Relaxed crystal structures

Cu2InAlTe2Se2 (C2), relaxed in r2SCAN+rVV10:
{"group": "C2", "cell": {"a": 8.342, "b": 11.712, "c": 5.892, "beta": 134.83}, "sites": [["Cu", "2a", 0, 0, 0], ["Cu", "2b", 0, 0.2736, 0.5], ["In", "2a", 0, 0.507, 0], ["Al", "2b", 0, 0.7728, 0.5], ["Te", "4c", 0.2261, 0.1443, 0.9909], ["Se", "4c", 0.235, 0.8822, 0.4744]]}

AgGaSe2 (I-42d), no spin, relaxed in r2SCAN+rVV10:
{"group": "I-42d", "cell": {"a": 5.991, "c": 10.906}, "sites": [["Ag", "4a", 0, 0, 0], ["Ga", "4b", 0, 0, 0.5], ["Se", "8d", 0.2814, 0.25, 0.125]]}

AgInTe2 (I-42d), no spin, relaxed in r2SCAN+rVV10:
{"group": "I-42d", "cell": {"a": 6.476, "c": 12.753}, "sites": [["Ag", "4a", 0, 0, 0], ["In", "4b", 0, 0, 0.5], ["Te", "8d", 0.2458, 0.25, 0.125]]}

AgGaTe2 (I-42d), no spin, relaxed in r2SCAN+rVV10:
{"group": "I-42d", "cell": {"a": 6.325, "c": 12.054}, "sites": [["Ag", "4a", 0, 0, 0], ["Ga", "4b", 0, 0, 0.5], ["Te", "8d", 0.2684, 0.25, 0.125]]}

AgGaTeSe (I212121), relaxed in r2SCAN+rVV10:
{"group": "I2_12_12_1", "cell": {"a": 6.056, "b": 6.284, "c": 11.437}, "sites": [["Ag", "4c", 0, 0.25, 0.3914], ["Ga", "4c", 0, 0.25, 0.8808], ["Te", "4a", 0.2619, 0, 0.25], ["Se", "4b", 0.25, 0.4623, 0]]}
